Relaxed structures: Pnnm PtGe2(110) on Fm-3m LaP(100)

3 cells of PtGe2(110) on 4 of LaP(100), with [001] along [011]; the film is strained by +1.0% and −2.9% in the plane and +1.1% along its normal. The learned potential PET-MAD placed the film on the substrate, for up to three pairs of terminations. DFT then relaxed up to 6 Å on each side of the interface, with the rest of the substrate held and the rest of the film rigid, and the same atoms of each slab alone.

The interface (36 Ge, 32 La, 32 P and 18 Pt atoms), relaxed in r2SCAN+rVV10:
118
Lattice="8.5556 0 0 0 8.5556 0 0 0 48" pbc="T T F"
P 4.277 0.009 6.773
P 8.554 0.009 6.773
La 2.141 2.151 6.824
La 6.419 2.151 6.824
P 4.277 4.287 6.773
P 8.554 4.287 6.773
La 2.141 6.429 6.824
La 6.419 6.429 6.824
P 2.133 2.144 9.735
P 6.411 2.144 9.735
P 2.133 6.421 9.735
P 6.411 6.421 9.735
La 0.003 0.008 9.768
La 4.281 0.008 9.768
La 0.003 4.286 9.768
La 4.281 4.286 9.768
P 0 0 12.748
P 4.278 0 12.748
La 2.139 2.139 12.748
La 6.417 2.139 12.748
P 0 4.278 12.748
P 4.278 4.278 12.748
La 2.139 6.417 12.748
La 6.417 6.417 12.748
La 0 0 15.773
La 4.278 0 15.773
P 2.139 2.139 15.773
P 6.417 2.139 15.773
La 0 4.278 15.773
La 4.278 4.278 15.773
P 2.139 6.417 15.773
P 6.417 6.417 15.773
P 0 0 18.797
P 4.278 0 18.797
La 2.139 2.139 18.797
La 6.417 2.139 18.797
P 0 4.278 18.797
P 4.278 4.278 18.797
La 2.139 6.417 18.797
La 6.417 6.417 18.797
La 0 0 21.822
La 4.278 0 21.822
P 2.139 2.139 21.822
P 6.417 2.139 21.822
La 0 4.278 21.822
La 4.278 4.278 21.822
P 2.139 6.417 21.822
P 6.417 6.417 21.822
La 2.13 2.145 24.79
La 6.435 2.145 24.786
La 2.149 6.416 24.834
La 6.413 6.419 24.839
P 4.281 0.008 24.855
P 0.002 4.31 24.867
P 4.283 4.276 24.85
P 0.005 8.53 24.875
P 6.464 2.13 27.64
P 2.122 2.152 27.647
La 4.287 4.282 27.826
P 2.212 6.408 27.824
P 6.365 6.421 27.848
La 4.286 0.009 27.912
La 0.016 8.521 27.862
La 0.003 4.321 27.981
Ge 1.327 2.18 29.89
Ge 7.174 2.159 29.897
Ge 4.239 2.141 30.021
Ge 2.77 6.474 30.236
Ge 5.704 6.473 30.254
Ge 8.509 6.47 30.511
Pt 2.808 0.38 31.19
Pt 5.648 0.368 31.214
Pt 8.494 0.3 31.347
Pt 1.377 4.445 31.315
Pt 4.229 4.44 31.252
Pt 7.09 4.442 31.311
Ge 2.796 2.657 32.333
Ge 5.665 2.659 32.336
Ge 8.51 2.647 32.382
Ge 1.424 8.111 33.217
Ge 4.219 8.109 33.183
Ge 7.033 8.106 33.227
Ge 1.392 5.635 33.524
Ge 4.231 5.622 33.49
Ge 7.07 5.628 33.523
Ge 2.809 2.531 34.767
Ge 5.652 2.531 34.767
Ge 8.509 2.537 34.786
Pt 1.379 0.608 35.53
Pt 4.231 0.608 35.53
Pt 7.083 0.608 35.53
Pt 2.804 4.886 35.53
Pt 5.656 4.886 35.53
Pt 8.508 4.886 35.53
Ge 2.805 7.243 36.341
Ge 5.657 7.243 36.341
Ge 8.508 7.243 36.341
Ge 1.379 4.138 37.526
Ge 4.231 4.138 37.526
Ge 7.083 4.138 37.526
Ge 1.381 1.681 37.814
Ge 4.233 1.681 37.814
Ge 7.085 1.681 37.814
Ge 2.804 7.141 38.818
Ge 5.655 7.141 38.818
Ge 8.507 7.141 38.818
Pt 2.807 0.947 39.758
Pt 5.659 0.947 39.758
Pt 8.51 0.947 39.758
Pt 1.377 5.275 39.763
Pt 4.229 5.275 39.763
Pt 7.081 5.275 39.763
Ge 2.804 3.303 40.533
Ge 5.656 3.303 40.533
Ge 8.508 3.303 40.533
Ge 1.375 7.723 41.243
Ge 4.227 7.723 41.243
Ge 7.079 7.723 41.243

The strained slab of Pnnm PtGe2(110) alone (36 Ge and 18 Pt atoms), relaxed in r2SCAN+rVV10:
54
Lattice="8.5556 0 0 0 8.5556 0 0 0 25.6" pbc="T T F"
Ge 1.385 2.123 7.153
Ge 4.237 2.123 7.153
Ge 7.089 2.123 7.153
Ge 2.811 6.513 7.804
Ge 5.662 6.513 7.804
Ge 8.514 6.513 7.804
Pt 2.811 0.335 8.571
Pt 5.663 0.335 8.571
Pt 8.514 0.335 8.571
Pt 1.385 4.517 8.559
Pt 4.237 4.517 8.559
Pt 7.088 4.517 8.559
Ge 2.811 2.679 9.531
Ge 5.663 2.679 9.531
Ge 8.515 2.679 9.531
Ge 1.385 8.138 10.521
Ge 4.237 8.138 10.521
Ge 7.088 8.138 10.521
Ge 1.385 5.676 10.815
Ge 4.237 5.676 10.815
Ge 7.089 5.676 10.815
Ge 2.811 2.571 11.995
Ge 5.663 2.571 11.995
Ge 8.515 2.571 11.995
Pt 1.385 0.645 12.802
Pt 4.237 0.645 12.802
Pt 7.089 0.645 12.802
Pt 2.811 4.922 12.801
Pt 5.662 4.922 12.801
Pt 8.514 4.922 12.801
Ge 2.811 7.28 13.613
Ge 5.663 7.28 13.613
Ge 8.515 7.28 13.613
Ge 1.385 4.175 14.797
Ge 4.237 4.175 14.797
Ge 7.089 4.175 14.797
Ge 1.387 1.718 15.086
Ge 4.239 1.718 15.086
Ge 7.091 1.718 15.086
Ge 2.81 7.178 16.089
Ge 5.662 7.178 16.089
Ge 8.513 7.178 16.089
Pt 2.813 0.984 17.029
Pt 5.665 0.984 17.029
Pt 8.517 0.984 17.029
Pt 1.383 5.312 17.034
Pt 4.235 5.312 17.034
Pt 7.087 5.312 17.034
Ge 2.81 3.34 17.805
Ge 5.662 3.34 17.805
Ge 8.514 3.34 17.805
Ge 1.381 7.76 18.515
Ge 4.233 7.76 18.515
Ge 7.085 7.76 18.515
